Relaxed crystal structures

CsMgScF6 (Imma), relaxed in r2SCAN:
{"group": "Imma", "cell": {"a": 7.588, "b": 7.356, "c": 10.544}, "sites": [["Cs", "4e", 0, 0.25, 0.6505], ["Mg", "4a", 0, 0, 0], ["Sc", "4c", 0.25, 0.25, 0.25], ["F", "4e", 0, 0.25, 0.9412], ["F", "4e", 0, 0.25, 0.323], ["F", "16j", 0.1872, 0.0529, 0.1282]]}

CsMgScF6 (F-43m), relaxed in r2SCAN:
{"group": "F-43m", "cell": {"a": 8.228}, "sites": [["Cs", "4c", 0.25, 0.25, 0.25], ["Mg", "4b", 0.5, 0.5, 0.5], ["Sc", "4a", 0, 0, 0], ["F", "24f", 0.2495, 0, 0]]}

CsKZrF6 (P3m1), relaxed in r2SCAN:
{"group": "P3m1", "cell": {"a": 6.226, "c": 4.844}, "sites": [["Cs", "1b", "1/3", "2/3", 0.71], ["K", "1c", "2/3", "1/3", 0.3553], ["Zr", "1a", 0, 0, 0.0009], ["F", "3d", 0.1549, 0.8451, 0.2321], ["F", "3d", 0.8426, 0.1574, 0.7731]]}
